Relaxed structures: Pm-3m TbHg(110) on P63mc AlN(11-20)

4 cells of TbHg(110) on 3 of AlN(11-20), with [1-10] along [1-100]; the film is strained by +2.8% and +0.9% in the plane and −1.2% along its normal. The learned potential PET-MAD placed the film on the substrate, for up to three pairs of terminations. DFT then relaxed up to 6 Å on each side of the interface, with the rest of the substrate held and the rest of the film rigid, and the same atoms of each slab alone.

The interface (72 Al, 20 Hg, 72 N and 20 Tb atoms), relaxed in r2SCAN+rVV10:
184
Lattice="0 5.3721 0 -14.9154 0 0 0 0 43.2" pbc="T T F"
N -11.808 0.896 6.733
N -6.837 0.896 6.733
N -1.865 0.896 6.733
N -14.293 4.478 6.734
N -9.321 4.478 6.734
N -4.349 4.478 6.734
Al -10.046 0.734 6.904
Al -5.074 0.734 6.904
Al -0.102 0.734 6.904
Al -12.53 4.64 6.901
Al -7.559 4.64 6.901
Al -2.587 4.64 6.901
Al -12.428 1.804 8.216
Al -7.456 1.804 8.216
Al -2.484 1.804 8.216
Al -9.943 3.568 8.215
Al -4.971 3.568 8.215
Al 0.001 3.568 8.215
N -14.324 1.79 8.253
N -9.353 1.79 8.253
N -4.381 1.79 8.253
N -11.838 3.582 8.252
N -6.867 3.582 8.252
N -1.895 3.582 8.252
N -11.853 0.905 9.809
Al -9.953 0.891 9.828
N -6.881 0.905 9.809
Al -4.981 0.891 9.828
N -1.909 0.905 9.809
Al -0.009 0.891 9.828
N -14.338 4.468 9.808
Al -12.438 4.482 9.827
N -9.366 4.468 9.808
Al -7.466 4.482 9.827
N -4.395 4.468 9.808
Al -2.494 4.482 9.827
N -14.333 1.79 11.361
Al -12.438 1.794 11.363
N -9.361 1.79 11.361
Al -7.466 1.794 11.363
N -4.39 1.79 11.361
Al -2.494 1.794 11.363
N -11.848 3.582 11.361
Al -9.952 3.579 11.363
N -6.876 3.582 11.361
Al -4.98 3.579 11.363
N -1.904 3.582 11.361
Al -0.009 3.579 11.363
N -11.849 0.895 12.91
Al -9.952 0.895 12.91
N -6.878 0.895 12.91
Al -4.98 0.895 12.91
N -1.906 0.895 12.91
Al -0.008 0.895 12.91
N -14.335 4.477 12.91
Al -12.438 4.477 12.91
N -9.364 4.477 12.91
Al -7.466 4.477 12.91
N -4.392 4.477 12.91
Al -2.494 4.477 12.91
N -14.335 1.791 14.46
Al -12.438 1.791 14.46
N -9.364 1.791 14.46
Al -7.466 1.791 14.46
N -4.392 1.791 14.46
Al -2.494 1.791 14.46
N -11.849 3.581 14.46
Al -9.952 3.581 14.46
N -6.878 3.581 14.46
Al -4.98 3.581 14.46
N -1.906 3.581 14.46
Al -0.008 3.581 14.46
N -11.849 0.895 16.011
Al -9.952 0.895 16.011
N -6.878 0.895 16.011
Al -4.98 0.895 16.011
N -1.906 0.895 16.011
Al -0.008 0.895 16.011
N -14.335 4.477 16.011
Al -12.438 4.477 16.011
N -9.364 4.477 16.011
Al -7.466 4.477 16.011
N -4.392 4.477 16.011
Al -2.494 4.477 16.011
N -14.335 1.791 17.562
Al -12.438 1.791 17.562
N -9.364 1.791 17.562
Al -7.466 1.791 17.562
N -4.392 1.791 17.562
Al -2.494 1.791 17.562
N -11.849 3.581 17.562
Al -9.952 3.581 17.562
N -6.878 3.581 17.562
Al -4.98 3.581 17.562
N -1.906 3.581 17.562
Al -0.008 3.581 17.562
N -11.851 0.898 19.121
Al -9.955 0.894 19.116
N -6.874 0.899 19.106
Al -4.976 0.895 19.114
N -1.907 0.899 19.125
Al -0.008 0.89 19.109
N -14.331 4.473 19.106
Al -12.434 4.476 19.114
N -9.365 4.473 19.125
Al -7.466 4.482 19.109
N -4.393 4.474 19.121
Al -2.497 4.478 19.116
Al -7.465 1.806 20.642
Al -0.007 3.566 20.642
N -14.341 1.775 20.657
Al -12.442 1.794 20.676
N -9.361 1.776 20.672
N -4.386 1.788 20.668
Al -2.491 1.803 20.68
N -11.844 3.584 20.669
Al -9.949 3.568 20.679
N -6.883 3.596 20.657
Al -4.985 3.577 20.676
N -1.903 3.595 20.672
N -11.828 0.904 22.234
Al -9.947 0.872 22.232
N -6.861 0.906 22.182
Al -4.971 0.878 22.214
Al -0.009 0.868 22.226
N -14.319 4.466 22.182
Al -12.428 4.492 22.214
Al -7.467 4.503 22.226
N -4.371 4.467 22.234
Al -2.49 4.499 22.232
N -1.911 0.919 22.267
N -9.368 4.452 22.267
Al -7.455 1.908 23.645
Al -14.913 3.464 23.646
N -14.275 1.754 23.687
N -6.817 3.618 23.687
Al -12.44 1.813 23.781
N -9.32 1.758 23.75
N -4.404 1.751 23.775
Al -2.529 1.875 23.795
Al -9.987 3.495 23.794
N -11.862 3.619 23.775
Al -4.982 3.557 23.781
N -1.862 3.612 23.751
Tb -5.27 0.904 25.696
Tb -12.727 4.463 25.698
Tb -9.208 0.713 25.757
Tb -1.752 4.655 25.758
Hg -0.194 1.963 26.186
Hg -7.652 3.403 26.189
Hg -11.853 1.768 26.492
Hg -4.397 3.598 26.492
Tb -2.372 2.473 28.518
Tb -9.83 2.888 28.521
Hg -7.914 0.181 28.7
Hg -0.456 5.181 28.702
Hg -11.612 0.034 28.833
Tb -13.596 2.604 28.793
Tb -6.138 2.756 28.793
Hg -4.155 5.329 28.834
Hg -11.595 2.679 31.276
Hg -7.866 2.679 31.276
Hg -4.137 2.679 31.276
Hg -0.408 2.679 31.276
Tb -13.459 5.365 31.276
Tb -9.73 5.365 31.276
Tb -6.001 5.365 31.276
Tb -2.273 5.365 31.276
Tb -13.456 2.671 33.859
Tb -9.727 2.671 33.859
Tb -5.998 2.671 33.859
Tb -2.269 2.671 33.859
Hg -11.6 5.361 33.862
Hg -7.871 5.361 33.862
Hg -4.142 5.361 33.862
Hg -0.413 5.361 33.862
Hg -11.6 2.674 36.445
Hg -7.871 2.674 36.445
Hg -4.142 2.674 36.445
Hg -0.413 2.674 36.445
Tb -13.462 5.357 36.383
Tb -9.733 5.357 36.383
Tb -6.004 5.357 36.383
Tb -2.276 5.357 36.383

The strained slab of Pm-3m TbHg(110) alone (20 Hg and 20 Tb atoms), relaxed in r2SCAN+rVV10:
40
Lattice="0 5.3721 0 -14.9154 0 0 0 0 24" pbc="T T F"
Hg -11.625 2.666 6.942
Hg -7.896 2.666 6.942
Hg -4.167 2.666 6.942
Hg -0.438 2.666 6.942
Tb -13.489 5.35 6.913
Tb -9.76 5.35 6.913
Tb -6.031 5.35 6.913
Tb -2.303 5.35 6.913
Hg -11.624 5.35 9.417
Hg -7.896 5.35 9.417
Hg -4.167 5.35 9.417
Hg -0.438 5.35 9.417
Tb -13.488 2.664 9.454
Tb -9.759 2.664 9.454
Tb -6.031 2.664 9.454
Tb -2.302 2.664 9.454
Hg -11.624 2.668 11.999
Hg -7.895 2.668 11.999
Hg -4.166 2.668 11.999
Hg -0.437 2.668 11.999
Tb -13.488 5.354 11.999
Tb -9.759 5.354 11.999
Tb -6.031 5.354 11.999
Tb -2.302 5.354 11.999
Tb -13.485 2.659 14.582
Tb -9.756 2.659 14.582
Tb -6.027 2.659 14.582
Tb -2.298 2.659 14.582
Hg -11.629 5.35 14.585
Hg -7.9 5.35 14.585
Hg -4.171 5.35 14.585
Hg -0.443 5.35 14.585
Tb -13.491 5.345 17.105
Tb -9.762 5.345 17.105
Tb -6.034 5.345 17.105
Tb -2.305 5.345 17.105
Hg -11.629 2.662 17.168
Hg -7.9 2.662 17.168
Hg -4.171 2.662 17.168
Hg -0.443 2.662 17.168
